Relaxed point defects in CuI (P-3m1)

Each is one defect in a periodic cell, named by the atoms that it adds and removes. Nearby atoms may have rearranged, and its site needn't be the most stable one. Unless it was free, the lattice is the bulk crystal's, which may come from another functional.

Te in place of one I atom (Cu24I23Te, charge -1), loosely relaxed in r2SCAN+rVV10:
48
Lattice="8.1904 0 -7.2112 -4.0952 7.0931 -7.2112 4.0952 7.0931 7.2112" pbc="T T T"
Te 4.125 9.459 -9.172
I 2.047 5.875 -9.113
I 6.188 5.894 -9.122
Cu 2.202 8.347 -7.961
Cu 4.118 4.765 -7.887
Cu 6.018 8.349 -7.921
Cu 4.08 9.453 -6.652
Cu 6.117 5.97 -6.551
Cu 8.113 9.439 -6.55
Cu 6.08 12.976 -6.55
Cu 4.079 2.365 -6.525
Cu 8.172 2.375 -6.524
Cu -2.07 5.93 -6.532
Cu 2.023 5.967 -6.549
Cu 0.004 9.426 -6.536
I 6.123 1.178 -5.309
I -0.022 4.728 -5.309
I 4.062 4.738 -5.309
I 8.159 4.735 -5.304
I -2.079 8.277 -5.294
I 2.022 8.276 -5.301
I 6.13 8.271 -5.272
I 4.07 11.832 -5.282
I 8.173 11.825 -5.32
I 4.088 2.346 -1.906
I 0.03 2.369 -1.894
I 2.093 5.904 -1.899
I 6.16 5.928 -1.891
I 10.272 5.937 -1.903
I 0.05 9.441 -1.901
I 4.127 9.451 -1.907
I 8.213 9.474 -1.893
I 2.07 12.99 -1.9
Cu 2.08 1.17 -0.661
Cu 8.224 4.564 -0.706
Cu 0.03 4.748 -0.665
Cu 4.145 4.688 -0.672
Cu 2.073 8.273 -0.681
Cu 6.169 8.266 -0.676
Cu 10.263 8.268 -0.667
Cu 0.009 11.798 -0.693
Cu 4.121 11.806 -0.676
Cu 2.029 5.903 0.686
Cu 6.149 5.878 0.675
Cu 4.07 9.456 0.674
I 4.08 4.722 1.909
I 2.023 8.279 1.9
I 6.115 8.274 1.902

Te in place of one I atom (Cu24I23Te, charge +1, atomic moments summing to 1.7 μB), loosely relaxed in r2SCAN+rVV10:
48
Lattice="8.1904 0 -7.2112 -4.0952 7.0931 -7.2112 4.0952 7.0931 7.2112" pbc="T T T"
Te 4.122 9.445 -9.179
I 2.073 5.917 -9.102
I 6.158 5.936 -9.092
Cu 2.183 8.327 -7.994
Cu 6.074 8.35 -7.967
Cu 4.126 4.707 -7.88
Cu 4.085 9.457 -6.653
Cu 8.169 2.342 -6.517
Cu 4.07 2.381 -6.525
Cu -2.071 5.906 -6.516
Cu 2.02 5.877 -6.519
Cu 6.132 5.882 -6.515
Cu 8.175 9.442 -6.513
Cu -0.047 9.463 -6.52
Cu 6.117 13.024 -6.524
I 2.047 8.282 -5.369
I 4.065 11.811 -5.366
I 6.109 1.184 -5.301
I -0.021 4.732 -5.296
I 4.075 4.729 -5.287
I 8.163 4.723 -5.302
I -2.054 8.263 -5.304
I 6.1 8.276 -5.343
I 8.161 11.818 -5.294
I 0.008 2.355 -1.894
I 4.132 2.367 -1.882
I 2.064 5.917 -1.902
I 6.196 5.886 -1.884
I 10.265 5.887 -1.902
I 8.21 9.443 -1.9
I 0.012 9.466 -1.887
I 4.114 9.455 -1.899
I 2.067 13.008 -1.895
Cu 8.258 4.589 -0.778
Cu 2.072 1.194 -0.682
Cu 0.015 4.729 -0.678
Cu 4.117 4.759 -0.668
Cu 10.263 8.249 -0.675
Cu 2.072 8.285 -0.678
Cu 6.166 8.257 -0.68
Cu 0.035 11.829 -0.665
Cu 4.122 11.819 -0.682
Cu 2.027 5.901 0.689
Cu 6.085 5.962 0.692
Cu 4.069 9.459 0.691
I 4.075 4.729 1.92
I 2.022 8.27 1.912
I 6.123 8.291 1.916

Te in place of one I atom (Cu24I23Te, charge +3), loosely relaxed in r2SCAN+rVV10:
48
Lattice="8.1904 0 -7.2112 -4.0952 7.0931 -7.2112 4.0952 7.0931 7.2112" pbc="T T T"
Te 4.147 9.446 -9.167
I 2.095 5.924 -9.062
I 6.183 5.955 -9.073
Cu 2.194 8.342 -8.018
Cu 6.104 8.384 -7.965
Cu 4.188 4.689 -7.912
Cu 4.074 9.448 -6.634
Cu 8.161 2.329 -6.521
Cu 4.03 2.417 -6.522
Cu 6.153 5.803 -6.482
Cu -2.122 5.887 -6.474
Cu 1.967 5.882 -6.464
Cu 8.168 9.434 -6.496
Cu -0.096 9.492 -6.481
Cu 6.059 13.054 -6.504
I 2.039 8.297 -5.386
I 6.108 8.263 -5.36
I 4.063 11.824 -5.363
I 6.1 1.204 -5.318
I -0.049 4.74 -5.296
I 4.066 4.736 -5.3
I 8.194 4.707 -5.307
I -2.067 8.254 -5.316
I 8.129 11.826 -5.306
I 0.011 2.355 -1.894
I 4.141 2.368 -1.855
I 2.06 5.917 -1.895
I 6.214 5.879 -1.861
I 10.274 5.857 -1.882
I 4.114 9.448 -1.877
I 8.212 9.417 -1.892
I 0.001 9.464 -1.878
I 2.099 13.017 -1.861
Cu 8.288 4.574 -0.773
Cu 2.073 1.215 -0.693
Cu 0.021 4.745 -0.691
Cu 4.125 4.782 -0.668
Cu 6.18 8.231 -0.681
Cu 10.298 8.23 -0.694
Cu 2.076 8.297 -0.69
Cu 0.084 11.827 -0.686
Cu 4.162 11.806 -0.695
Cu 2.039 5.896 0.697
Cu 6.048 5.988 0.731
Cu 4.004 9.484 0.717
I 4.07 4.751 1.933
I 2.003 8.271 1.909
I 6.099 8.314 1.906

Te in place of one I atom (Cu24I23Te, atomic moments summing to 0.8 μB), loosely relaxed in r2SCAN+rVV10:
48
Lattice="8.1904 0 -7.2112 -4.0952 7.0931 -7.2112 4.0952 7.0931 7.2112" pbc="T T T"
Te 4.123 9.457 -9.167
I 2.077 5.916 -9.107
I 6.197 5.871 -9.116
Cu 2.186 8.326 -7.971
Cu 4.138 4.735 -7.882
Cu 6.031 8.33 -7.942
Cu 4.045 9.444 -6.644
Cu 4.075 2.365 -6.525
Cu 8.161 2.373 -6.518
Cu -2.075 5.919 -6.526
Cu 2.024 5.896 -6.523
Cu 6.119 5.954 -6.541
Cu 8.16 9.447 -6.527
Cu -0.031 9.457 -6.517
Cu 6.101 12.994 -6.532
I 6.118 1.174 -5.302
I -0.02 4.731 -5.299
I 4.08 4.729 -5.299
I 8.159 4.741 -5.3
I -2.062 8.278 -5.299
I 2.043 8.281 -5.338
I 6.124 8.285 -5.303
I 4.078 11.823 -5.312
I 8.169 11.825 -5.309
I 0.04 2.326 -1.891
I 4.139 2.359 -1.887
I 2.08 5.898 -1.901
I 10.254 5.885 -1.893
I 6.151 5.952 -1.891
I -0.002 9.43 -1.893
I 4.116 9.472 -1.897
I 8.215 9.46 -1.899
I 2.064 12.994 -1.898
Cu 8.212 4.587 -0.751
Cu 2.093 1.17 -0.666
Cu 0.036 4.713 -0.661
Cu 4.14 4.734 -0.66
Cu 10.267 8.249 -0.674
Cu 2.069 8.274 -0.689
Cu 6.172 8.285 -0.664
Cu 0.027 11.799 -0.684
Cu 4.131 11.82 -0.672
Cu 2.022 5.907 0.682
Cu 6.129 5.901 0.695
Cu 4.075 9.443 0.687
I 4.068 4.728 1.924
I 2.024 8.278 1.905
I 6.122 8.278 1.918

Te in place of one I atom (Cu24I23Te, charge +2, atomic moments summing to 0.8 μB), loosely relaxed in r2SCAN+rVV10:
48
Lattice="8.1904 0 -7.2112 -4.0952 7.0931 -7.2112 4.0952 7.0931 7.2112" pbc="T T T"
Te 4.115 9.429 -9.184
I 2.073 5.912 -9.093
I 6.16 5.926 -9.077
Cu 2.173 8.311 -8.003
Cu 6.081 8.352 -7.986
Cu 4.141 4.706 -7.883
Cu 4.077 9.45 -6.654
Cu 8.161 2.345 -6.492
Cu 4.06 2.388 -6.524
Cu -2.091 5.912 -6.483
Cu 1.997 5.874 -6.504
Cu 6.139 5.854 -6.493
Cu 8.176 9.438 -6.511
Cu -0.079 9.486 -6.47
Cu 6.103 13.026 -6.522
I 2.051 8.29 -5.378
I 6.107 8.277 -5.36
I 4.063 11.818 -5.377
I 6.112 1.184 -5.304
I -0.019 4.735 -5.302
I 4.072 4.732 -5.29
I 8.183 4.727 -5.294
I -2.06 8.271 -5.287
I 8.16 11.826 -5.302
I 0.014 2.35 -1.869
I 4.134 2.372 -1.851
I 2.064 5.916 -1.896
I 6.188 5.889 -1.865
I 10.257 5.879 -1.899
I 8.206 9.442 -1.902
I -0.001 9.472 -1.89
I 4.107 9.458 -1.897
I 2.069 13.018 -1.863
Cu 8.26 4.578 -0.796
Cu 2.082 1.211 -0.669
Cu 0.027 4.733 -0.673
Cu 4.12 4.772 -0.664
Cu 2.072 8.292 -0.693
Cu 6.169 8.267 -0.684
Cu 10.271 8.252 -0.683
Cu 0.041 11.841 -0.676
Cu 4.132 11.815 -0.691
Cu 2.033 5.902 0.697
Cu 6.052 5.974 0.721
Cu 4.061 9.46 0.696
I 4.072 4.746 1.936
I 2.034 8.279 1.905
I 6.126 8.305 1.917
